Relaxed surfaces of Ca3ZnO (Pm-3m)

Miller indices refer to the conventional cell with roughly a = 4.8 Å. A slab's termination, or an adsorbate's site, needn't be the most stable one. Unless it was free, the lattice is the bulk crystal's, which may come from another functional.

A (100) slab (6 Ca, 2 O and 2 Zn atoms), relaxed in RPBE with the first 5 atoms held:
10
Lattice="4.9087 0 0 0 4.9087 0 0 0 22.3831" pbc="T T F"
Ca 2.454 0 6.245
Ca 0 2.454 6.245
O 2.454 2.454 6.39
Zn 0 0 8.714
Ca 2.454 2.454 8.714
Ca 2.454 0 11.201
Ca 0 2.454 11.201
O 2.454 2.454 11.266
Zn 0 0 13.355
Ca 2.454 2.454 13.734

A (100) slab with H added as an adsorbate (12 Ca, 1 H, 4 O and 4 Zn atoms), relaxed in RPBE with the first 10 atoms held:
21
Lattice="4.9087 4.9087 0 -4.9087 4.9087 0 0 0 22.3831" pbc="T T F"
Ca -2.454 2.454 6.173
Ca 2.454 2.454 6.173
Zn 0 0 6.569
Zn 0 4.909 6.569
O -2.454 2.454 8.714
Ca 0 2.454 8.714
O 2.454 2.454 8.714
Ca -2.454 4.909 8.714
Ca 2.454 4.909 8.714
Ca 0 7.363 8.714
Zn 0 0 11.083
Ca -2.454 2.454 11.209
Ca 2.454 2.454 11.209
Zn 0 4.909 11.286
O -2.454 2.454 13.561
O 2.454 2.454 13.561
Ca 0 2.426 13.692
Ca -2.482 4.909 13.692
Ca 2.482 4.909 13.692
Ca 0 7.391 13.692
H 0 0 14.566

A (100) slab with H added as an adsorbate (12 Ca, 1 H, 4 O and 4 Zn atoms), relaxed in RPBE with the first 10 atoms held:
21
Lattice="4.9087 4.9087 0 -4.9087 4.9087 0 0 0 22.3831" pbc="T T F"
Ca 0 2.454 6.245
Ca -2.454 4.909 6.245
Ca 2.454 4.909 6.245
Ca 0 7.363 6.245
O -2.454 2.454 6.39
O 2.454 2.454 6.39
Zn 0 0 8.714
Ca -2.454 2.454 8.714
Ca 2.454 2.454 8.714
Zn 0 4.909 8.714
Ca 0.002 2.596 11.177
Ca -2.588 4.909 11.228
Ca 2.6 4.909 11.201
Ca 0.002 7.221 11.177
O -2.455 2.48 11.278
O -2.455 7.338 11.278
Zn 4.863 4.909 13.267
Zn 0.207 4.909 13.353
H -3.108 4.909 13.582
Ca -2.429 2.498 13.684
Ca -2.429 7.319 13.684

A (100) slab with OH added as an adsorbate (12 Ca, 1 H, 5 O and 4 Zn atoms), relaxed in RPBE with the first 10 atoms held:
22
Lattice="4.9087 4.9087 0 -4.9087 4.9087 0 0 0 22.3831" pbc="T T F"
Ca -2.454 2.454 6.173
Ca 2.454 2.454 6.173
Zn 0 0 6.569
Zn 0 4.909 6.569
O -2.454 2.454 8.714
Ca 0 2.454 8.714
O 2.454 2.454 8.714
Ca -2.454 4.909 8.714
Ca 2.454 4.909 8.714
Ca 0 7.363 8.714
Zn 0 0 11.042
Ca -2.452 2.455 11.224
Ca 2.452 2.454 11.223
Zn 0 4.91 11.286
O -2.454 2.454 13.567
O -2.454 7.362 13.568
Ca 0.001 2.406 13.737
Ca -2.5 4.908 13.734
Ca 2.501 4.909 13.731
Ca 0 7.408 13.728
O -0.001 9.816 14.671
H -0.001 9.815 15.651
